Relaxed structures from a DFT study of Al(CH2CHCH2)I adsorbed on Al/Ir-terminated IrAl(110)

They can include metastable forms and reference structures, such as a clean host or a free molecule. Learned potentials proposed many of the starting structures, and made any amorphous part.

A slab (Al33C3H5IIr32), relaxed in rev-vdW-DF2 with the first 32 atoms held:
74
Lattice="10.4141 0 0 -3.4714 9.8185 0 0 0 25" pbc="T T F"
Ir 0.868 1.227 6
Al 3.471 1.227 6
Ir 6.075 1.227 6
Al 8.678 1.227 6
Al 0 3.682 6
Ir 2.603 3.682 6
Al 5.207 3.682 6
Ir 7.81 3.682 6
Ir -0.868 6.136 6
Al 1.736 6.136 6
Ir 4.339 6.136 6
Al 6.943 6.136 6
Al -1.736 8.591 6
Ir 0.868 8.591 6
Al 3.471 8.591 6
Ir 6.075 8.591 6
Al 0 0 8.126
Ir 2.603 0 8.126
Al 5.207 0 8.126
Ir 7.81 0 8.126
Ir -0.868 2.455 8.126
Al 1.736 2.455 8.126
Ir 4.339 2.455 8.126
Al 6.943 2.455 8.126
Al -1.736 4.909 8.126
Ir 0.868 4.909 8.126
Al 3.471 4.909 8.126
Ir 6.075 4.909 8.126
Ir -2.603 7.364 8.126
Al 0 7.364 8.126
Ir 2.603 7.364 8.126
Al 5.207 7.364 8.126
Ir 0.897 1.203 10.2
Al 8.699 1.236 10.25
Ir 6.061 1.258 10.209
Ir 2.633 3.661 10.227
Ir 7.809 3.683 10.192
Ir -0.866 6.127 10.199
Ir 4.3 6.163 10.228
Ir 0.883 8.571 10.224
Ir 6.078 8.587 10.197
Al 3.476 1.229 10.304
Al -0.002 3.667 10.26
Al 5.216 3.693 10.297
Al 1.73 6.132 10.307
Al 6.941 6.133 10.261
Al -1.749 8.564 10.268
Al 3.483 8.591 10.305
Ir 7.885 0.05 12.273
Ir -0.862 2.441 12.275
Ir 0.856 4.85 12.278
Ir 6.09 4.949 12.277
Ir 7.798 7.327 12.285
Ir -0.866 9.803 12.346
Al 1.847 9.804 12.294
Ir 4.402 2.421 12.431
Al 3.478 4.907 12.391
Al -0.037 7.334 12.441
Al 1.692 2.415 12.476
Al 7.004 2.503 12.513
Ir 2.58 7.367 12.484
Al 5.226 7.39 12.474
Al 0.038 0 12.556
Al 8.681 4.883 12.562
Al 3.675 0.366 14.43
C 3.104 7.016 14.586
C 1.838 7.692 14.618
H 0.983 7.023 14.796
H 3.123 5.957 14.865
H 3.974 7.574 14.949
I 4.132 2.856 15.237
C 1.661 9.058 15.247
H 2.6 9.639 15.201
H 1.432 8.909 16.321

A slab (Al33C3H5IIr32), relaxed in rev-vdW-DF2 with the first 32 atoms held:
74
Lattice="10.4141 0 0 -3.4714 9.8185 0 0 0 25" pbc="T T F"
Ir 0.868 1.227 6
Al 3.471 1.227 6
Ir 6.075 1.227 6
Al 8.678 1.227 6
Al 0 3.682 6
Ir 2.603 3.682 6
Al 5.207 3.682 6
Ir 7.81 3.682 6
Ir -0.868 6.136 6
Al 1.736 6.136 6
Ir 4.339 6.136 6
Al 6.943 6.136 6
Al -1.736 8.591 6
Ir 0.868 8.591 6
Al 3.471 8.591 6
Ir 6.075 8.591 6
Al 0 0 8.126
Ir 2.603 0 8.126
Al 5.207 0 8.126
Ir 7.81 0 8.126
Ir -0.868 2.455 8.126
Al 1.736 2.455 8.126
Ir 4.339 2.455 8.126
Al 6.943 2.455 8.126
Al -1.736 4.909 8.126
Ir 0.868 4.909 8.126
Al 3.471 4.909 8.126
Ir 6.075 4.909 8.126
Ir -2.603 7.364 8.126
Al 0 7.364 8.126
Ir 2.603 7.364 8.126
Al 5.207 7.364 8.126
Ir 0.865 1.218 10.196
Ir 6.058 1.238 10.196
Al 8.66 1.216 10.249
Ir 2.576 3.702 10.224
Ir 7.805 3.686 10.195
Ir -0.827 6.113 10.235
Ir 4.338 6.141 10.2
Ir 0.857 8.596 10.21
Ir 6.078 8.59 10.194
Al 3.469 1.222 10.3
Al -0.012 3.68 10.303
Al 5.213 3.696 10.252
Al 1.739 6.141 10.312
Al 6.95 6.144 10.277
Al -1.737 8.586 10.268
Al 3.473 8.602 10.263
Ir 7.815 0.006 12.276
Ir 9.472 2.397 12.263
Ir 4.343 2.471 12.314
Ir 6.074 4.905 12.275
Ir -2.578 7.378 12.275
Ir 2.636 7.404 12.281
Ir 2.592 0.024 12.357
Al 1.65 2.455 12.371
Al 8.656 4.898 12.45
Al 5.235 0.016 12.535
Ir 0.873 4.891 12.463
Al 3.494 4.91 12.457
Al 0.014 7.405 12.479
Al 5.236 7.384 12.52
Al 6.899 2.43 12.581
Al 6.941 9.801 12.572
Al 3.197 1.592 14.366
C 1.639 4.328 14.56
C 0.449 5.124 14.609
H 2.564 4.892 14.761
H 0.543 6.162 14.945
H 0.722 2.423 15.028
C 1.72 2.897 15.035
H -0.465 4.632 14.957
H 2.041 2.935 16.096
I 4.388 0.439 16.289

A slab (Al33C3H5IIr32), relaxed in rev-vdW-DF2 with the first 32 atoms held:
74
Lattice="10.4141 0 0 -3.4714 9.8185 0 0 0 25" pbc="T T F"
Ir 0.868 1.227 6
Al 3.471 1.227 6
Ir 6.075 1.227 6
Al 8.678 1.227 6
Al 0 3.682 6
Ir 2.603 3.682 6
Al 5.207 3.682 6
Ir 7.81 3.682 6
Ir -0.868 6.136 6
Al 1.736 6.136 6
Ir 4.339 6.136 6
Al 6.943 6.136 6
Al -1.736 8.591 6
Ir 0.868 8.591 6
Al 3.471 8.591 6
Ir 6.075 8.591 6
Al 0 0 8.126
Ir 2.603 0 8.126
Al 5.207 0 8.126
Ir 7.81 0 8.126
Ir -0.868 2.455 8.126
Al 1.736 2.455 8.126
Ir 4.339 2.455 8.126
Al 6.943 2.455 8.126
Al -1.736 4.909 8.126
Ir 0.868 4.909 8.126
Al 3.471 4.909 8.126
Ir 6.075 4.909 8.126
Ir -2.603 7.364 8.126
Al 0 7.364 8.126
Ir 2.603 7.364 8.126
Al 5.207 7.364 8.126
Ir 6.091 1.219 10.189
Ir 0.832 1.257 10.238
Ir 2.594 3.686 10.197
Ir 7.852 3.664 10.233
Ir -0.857 6.131 10.197
Ir 4.314 6.147 10.216
Ir 0.888 8.569 10.22
Ir 6.056 8.607 10.191
Al 3.474 1.228 10.269
Al 8.695 1.259 10.295
Al 0.002 3.68 10.317
Al 5.206 3.679 10.265
Al 1.733 6.131 10.294
Al 6.945 6.142 10.267
Al -1.736 8.589 10.269
Al 3.452 8.568 10.262
Ir 2.606 0.001 12.272
Ir 4.336 2.459 12.279
Ir 0.878 4.917 12.302
Ir 6.076 4.904 12.265
Ir -2.597 7.364 12.281
Ir 4.315 9.814 12.28
Al 6.898 2.442 12.442
Al 8.667 4.936 12.443
Ir 2.6 7.379 12.386
Al 5.256 7.357 12.434
Al -3.453 9.784 12.436
Al 5.187 0.043 12.479
Ir -0.86 2.443 12.535
Al 1.768 2.454 12.47
Al 3.486 4.891 12.49
Al -0.021 7.371 12.507
C 9.035 3.121 14.581
Al 4.591 9.633 14.582
C -0.488 2.027 14.791
H -1.001 4.129 14.793
H 7.991 2.993 14.896
H 0.562 2.291 14.964
I 2.966 7.572 15.23
C 9.47 0.801 15.572
H 10.302 0.08 15.678
H 9.203 1.121 16.595

A slab (Al33C3H5IIr32), relaxed in rev-vdW-DF2 with the first 32 atoms held:
74
Lattice="10.4141 0 0 -3.4714 9.8185 0 0 0 25" pbc="T T F"
Ir 0.868 1.227 6
Al 3.471 1.227 6
Ir 6.075 1.227 6
Al 8.678 1.227 6
Al 0 3.682 6
Ir 2.603 3.682 6
Al 5.207 3.682 6
Ir 7.81 3.682 6
Ir -0.868 6.136 6
Al 1.736 6.136 6
Ir 4.339 6.136 6
Al 6.943 6.136 6
Al -1.736 8.591 6
Ir 0.868 8.591 6
Al 3.471 8.591 6
Ir 6.075 8.591 6
Al 0 0 8.126
Ir 2.603 0 8.126
Al 5.207 0 8.126
Ir 7.81 0 8.126
Ir -0.868 2.455 8.126
Al 1.736 2.455 8.126
Ir 4.339 2.455 8.126
Al 6.943 2.455 8.126
Al -1.736 4.909 8.126
Ir 0.868 4.909 8.126
Al 3.471 4.909 8.126
Ir 6.075 4.909 8.126
Ir -2.603 7.364 8.126
Al 0 7.364 8.126
Ir 2.603 7.364 8.126
Al 5.207 7.364 8.126
Ir 0.855 1.238 10.215
Ir 6.055 1.237 10.21
Ir 2.64 3.65 10.227
Ir 7.824 3.689 10.193
Ir -0.862 6.131 10.195
Ir 4.336 6.139 10.197
Ir 0.866 8.59 10.198
Ir 6.052 8.607 10.205
Al 3.466 1.218 10.309
Al 8.681 1.233 10.3
Al 0.01 3.687 10.274
Al 5.209 3.694 10.298
Al 1.735 6.126 10.276
Al 6.947 6.155 10.255
Al -1.745 8.585 10.268
Al 3.458 8.579 10.26
Ir 7.785 0.007 12.332
Al 6.918 2.514 12.335
Ir 0.87 4.892 12.28
Ir 6.1 4.983 12.268
Ir 7.805 7.349 12.277
Ir 2.602 7.365 12.28
Ir -0.886 9.778 12.282
Ir 4.335 2.45 12.433
Ir 9.521 2.45 12.368
Al 1.699 2.428 12.506
Al 3.478 4.937 12.46
Al -0.012 7.335 12.519
Al 1.734 9.798 12.47
Al 6.953 9.776 12.527
Al -1.719 4.91 12.565
Al 5.21 7.41 12.574
Al 8.458 1.291 14.365
C 4.446 2.304 14.687
H 3.647 3.014 14.931
H 5.893 3.867 14.944
H 4.208 1.29 15.026
C 5.744 2.783 15.036
C 6.828 2.031 15.553
H 6.56 1.054 15.981
I 10.05 0.332 16.133
H 7.494 2.625 16.197

A slab (Al33C3H5IIr32), relaxed in rev-vdW-DF2 with the first 32 atoms held:
74
Lattice="10.4141 0 0 -3.4714 9.8185 0 0 0 25" pbc="T T F"
Ir 0.868 1.227 6
Al 3.471 1.227 6
Ir 6.075 1.227 6
Al 8.678 1.227 6
Al 0 3.682 6
Ir 2.603 3.682 6
Al 5.207 3.682 6
Ir 7.81 3.682 6
Ir -0.868 6.136 6
Al 1.736 6.136 6
Ir 4.339 6.136 6
Al 6.943 6.136 6
Al -1.736 8.591 6
Ir 0.868 8.591 6
Al 3.471 8.591 6
Ir 6.075 8.591 6
Al 0 0 8.126
Ir 2.603 0 8.126
Al 5.207 0 8.126
Ir 7.81 0 8.126
Ir -0.868 2.455 8.126
Al 1.736 2.455 8.126
Ir 4.339 2.455 8.126
Al 6.943 2.455 8.126
Al -1.736 4.909 8.126
Ir 0.868 4.909 8.126
Al 3.471 4.909 8.126
Ir 6.075 4.909 8.126
Ir -2.603 7.364 8.126
Al 0 7.364 8.126
Ir 2.603 7.364 8.126
Al 5.207 7.364 8.126
Ir 0.861 1.229 10.191
Ir 6.081 1.229 10.195
Ir 2.554 3.691 10.224
Ir 7.782 3.71 10.223
Ir 4.339 6.14 10.209
Ir 0.904 8.566 10.205
Ir 6.088 8.595 10.193
Al 3.47 1.195 10.252
Al 8.676 1.232 10.254
Al -0.008 3.68 10.32
Al 5.202 3.674 10.275
Ir -0.819 6.102 10.256
Al 1.727 6.117 10.316
Al 6.945 6.147 10.296
Al -1.719 8.591 10.264
Al 3.495 8.62 10.252
Ir 7.842 0.024 12.275
Ir 4.321 2.389 12.25
Ir 9.507 2.409 12.275
Al 3.486 4.852 12.31
Ir -2.564 7.39 12.281
Ir 2.641 7.385 12.317
Ir -0.859 9.8 12.284
Al 1.734 2.369 12.439
Ir 6.082 4.869 12.366
Al 8.655 4.899 12.443
Al 5.248 7.408 12.42
Al 6.928 2.418 12.519
Al 0.026 7.4 12.488
Al 1.74 9.793 12.539
Ir 0.879 4.84 12.628
Al -3.445 9.816 12.57
Al 2.72 6.552 14.499
C 0.993 3.835 14.621
H 0.322 2.97 14.68
C 0.433 5.121 14.871
H 2.005 3.634 14.994
I 5.135 5.122 15.014
H -0.658 5.174 14.976
C 1.217 6.119 15.696
H 0.649 7.053 15.845
H 1.447 5.694 16.685
